Relaxed structures: Zn0.5625Cd0.4375Te/MgTe on Zn0.625Cd0.375Te(001)

Each layer is strained to the substrate's lattice, and an alloy is one quasirandom cell.

A superlattice of the two layers (Cd11Mg24Te48Zn13), relaxed in r2SCAN:
96
Lattice="8.8417 0 0 0 8.8417 0 0 0 39.0051" pbc="T T T"
Zn 0.021 0.007 0.661
Zn 4.391 0.025 0.654
Zn 0.032 4.386 0.721
Cd 4.401 4.408 0.705
Te 6.623 0.003 2.083
Te 2.21 0.083 2.172
Te 2.12 4.325 2.347
Te 6.734 4.424 2.262
Zn 2.197 2.142 3.842
Cd 6.64 2.146 3.892
Cd 2.197 6.687 3.88
Cd 6.643 6.703 3.89
Te 0.12 2.096 5.473
Te 4.298 2.106 5.454
Te 0.003 6.742 5.619
Te 4.417 6.739 5.597
Zn 0.043 0.049 7.13
Zn 4.374 0.049 7.128
Cd 0.046 4.373 7.119
Cd 4.375 4.378 7.114
Te 6.64 0.124 8.554
Te 2.197 0.009 8.681
Te 6.631 4.321 8.775
Te 2.212 4.426 8.895
Zn 2.196 2.154 10.256
Zn 6.656 2.152 10.251
Zn 2.193 6.699 10.262
Cd 6.664 6.714 10.254
Te 4.424 2.094 11.691
Te 0.008 2.185 11.773
Te 4.318 6.76 11.808
Te 0.116 6.653 11.895
Zn 0.042 0.043 13.342
Zn 4.377 0.051 13.347
Zn 0.052 4.377 13.301
Cd 4.388 4.388 13.308
Te 6.631 0.011 14.751
Te 6.744 4.419 14.82
Te 2.209 0.118 14.888
Te 2.114 4.304 14.953
Zn 2.192 2.19 16.536
Cd 6.649 2.19 16.521
Cd 2.191 6.651 16.499
Cd 6.652 6.659 16.497
Te 4.323 2.212 18.109
Te 0.099 2.191 18.154
Te 4.424 6.631 18.202
Te 8.84 6.643 18.25
Mg 4.403 0.025 19.821
Mg 0.014 4.392 19.835
Mg 4.403 4.396 19.819
Mg 0.014 0.023 19.869
Te 2.222 0.003 21.526
Te 6.616 0.017 21.49
Te 2.214 4.413 21.512
Te 6.625 4.398 21.476
Mg 6.625 6.625 23.134
Mg 2.211 2.212 23.182
Mg 6.625 2.212 23.171
Mg 2.211 6.625 23.17
Te 4.422 2.21 24.841
Te 8.836 2.209 24.835
Te 4.429 6.627 24.823
Te 8.829 6.628 24.818
Mg 4.42 4.423 26.495
Mg 8.837 4.423 26.493
Mg 4.42 8.835 26.493
Mg 8.837 8.835 26.491
Te 2.209 4.42 28.157
Te 6.628 4.419 28.159
Te 2.208 8.839 28.157
Te 6.628 8.839 28.16
Mg 2.212 2.209 29.824
Mg 6.624 2.209 29.823
Mg 2.212 6.628 29.822
Mg 6.624 6.628 29.821
Te 4.42 2.209 31.499
Te 8.838 2.217 31.482
Te 4.42 6.628 31.494
Te 8.838 6.621 31.476
Mg 8.835 8.836 33.125
Mg 4.424 4.422 33.167
Mg 8.835 4.422 33.156
Mg 4.425 8.836 33.164
Te 2.204 4.424 34.821
Te 6.635 4.433 34.842
Te 2.189 8.833 34.797
Te 6.651 8.825 34.816
Mg 2.18 2.198 36.46
Mg 6.661 2.198 36.471
Mg 2.181 6.639 36.482
Mg 6.665 6.64 36.524
Te 4.415 2.124 38.07
Te 4.402 6.726 38.114
Te 0.006 2.218 38.182
Te 0.026 6.602 38.228
